Relaxed structures from a DFT study of one Ta atom on free-standing monolayer 1H-WS2 with one W vacancy

They can include metastable forms and reference structures, such as a clean host or a free molecule. Learned potentials proposed many of the starting structures, and made any amorphous part.

A slab (S54TaW26, net moment 3 μB), relaxed in r2SCAN+rVV10:
81
Lattice="14.2655 8.2362 0 -14.2655 8.2362 0 0 0 17" pbc="T T F"
S -3.177 1.834 6.936
S 3.162 1.826 6.946
S 0.002 1.867 6.932
S -7.921 4.572 6.935
S -4.754 4.575 6.936
S -1.594 4.587 6.936
S 1.585 4.6 6.931
S 4.754 4.574 6.935
S 7.917 4.572 6.935
S -12.648 7.305 6.932
S -9.489 7.31 6.931
S -6.338 7.318 6.935
S -3.172 7.328 6.933
S -0.002 7.328 6.935
S 3.168 7.325 6.935
S 6.334 7.32 6.933
S 9.498 7.317 6.937
S 12.64 7.298 6.918
S -7.928 10.067 6.935
S -4.76 10.063 6.933
S -1.591 10.066 6.935
S 1.585 10.069 6.936
S 4.76 10.062 6.932
S 7.921 10.063 6.935
S -3.18 12.804 6.937
S -0.001 12.805 6.936
S 3.176 12.8 6.936
W 4.748 2.742 8.499
W -1.593 2.757 8.499
W 1.585 2.789 8.5
W -6.336 5.487 8.499
W -3.174 5.505 8.499
W -0.006 5.499 8.499
W 3.173 5.495 8.499
W 6.334 5.493 8.499
W 9.498 5.484 8.499
W -11.058 8.215 8.5
W -7.92 8.238 8.499
W -4.757 8.236 8.499
W -1.587 8.238 8.499
W 1.583 8.243 8.499
W 4.753 8.236 8.499
W 7.917 8.231 8.499
W 11.077 8.244 8.5
Ta 14.234 8.218 8.5
W -6.342 10.977 8.499
W -3.179 10.978 8.499
W -0.006 10.979 8.499
W 3.179 10.973 8.499
W 6.341 10.98 8.499
W 9.504 10.979 8.499
W -1.588 13.708 8.499
W 1.59 13.716 8.499
W 4.759 13.719 8.499
S -3.178 1.834 10.062
S 3.163 1.827 10.053
S 0.002 1.868 10.067
S -7.921 4.572 10.063
S -4.754 4.576 10.062
S -1.594 4.588 10.062
S 1.585 4.601 10.067
S 4.754 4.575 10.063
S 7.917 4.571 10.062
S -12.647 7.305 10.068
S -9.489 7.31 10.067
S -6.338 7.318 10.062
S -3.172 7.328 10.065
S -0.002 7.328 10.063
S 3.168 7.326 10.062
S 6.334 7.32 10.064
S 9.497 7.317 10.061
S 12.639 7.298 10.082
S -7.927 10.067 10.062
S -4.76 10.063 10.064
S -1.591 10.066 10.063
S 1.585 10.069 10.062
S 4.76 10.062 10.065
S 7.921 10.063 10.063
S -3.181 12.804 10.061
S -0.001 12.805 10.062
S 3.176 12.799 10.062

A slab (S54TaW26, net moment 3 μB), relaxed in r2SCAN+rVV10:
81
Lattice="14.2655 8.2362 0 -14.2655 8.2362 0 0 0 17" pbc="T T F"
S 3.175 1.833 6.937
S -0.001 1.875 6.918
S -7.92 4.571 6.936
S -4.754 4.579 6.936
S -1.588 4.586 6.938
S 1.586 4.586 6.938
S 4.752 4.579 6.936
S 7.918 4.571 6.936
S -9.497 7.32 6.937
S -6.335 7.317 6.934
S -3.172 7.324 6.934
S -0.001 7.328 6.937
S 3.17 7.324 6.935
S 6.332 7.317 6.934
S 9.495 7.32 6.937
S -7.928 10.063 6.937
S -4.761 10.064 6.937
S -1.585 10.066 6.936
S 1.583 10.066 6.937
S 4.758 10.064 6.937
S 7.925 10.063 6.937
S 11.088 10.069 6.937
S -3.192 12.796 6.932
S -0.001 12.818 6.947
S 3.19 12.796 6.932
S -1.617 15.534 6.932
S 1.615 15.534 6.932
Ta -0.001 0.034 8.5
W -4.756 2.75 8.5
W -1.602 2.755 8.5
W 1.599 2.755 8.5
W 4.754 2.75 8.5
W -9.502 5.489 8.5
W -6.339 5.489 8.5
W -3.17 5.498 8.5
W -0.001 5.503 8.5
W 3.168 5.498 8.5
W 6.337 5.489 8.5
W 9.5 5.489 8.5
W -11.083 8.235 8.5
W -7.913 8.23 8.5
W -4.756 8.236 8.5
W -1.59 8.238 8.5
W 1.588 8.238 8.5
W 4.754 8.236 8.5
W 7.911 8.23 8.5
W 11.082 8.235 8.5
W -6.347 10.978 8.5
W -3.173 10.974 8.5
W -0.001 10.987 8.5
W 3.171 10.974 8.5
W 6.345 10.978 8.5
W -1.624 13.703 8.5
W 1.622 13.702 8.5
S 3.175 1.832 10.063
S -0.001 1.875 10.082
S -7.92 4.572 10.064
S -4.754 4.579 10.064
S -1.588 4.586 10.062
S 1.586 4.586 10.062
S 4.752 4.579 10.064
S 7.918 4.571 10.064
S -9.497 7.32 10.063
S -6.335 7.317 10.066
S -3.172 7.324 10.066
S -0.001 7.328 10.064
S 3.17 7.324 10.066
S 6.332 7.317 10.066
S 9.495 7.32 10.063
S -7.928 10.063 10.063
S -4.761 10.064 10.063
S -1.585 10.066 10.064
S 1.583 10.066 10.064
S 4.759 10.064 10.064
S 7.926 10.063 10.063
S 11.088 10.069 10.063
S -3.192 12.797 10.068
S -0.001 12.818 10.054
S 3.19 12.797 10.069
S -1.617 15.534 10.068
S 1.615 15.534 10.068
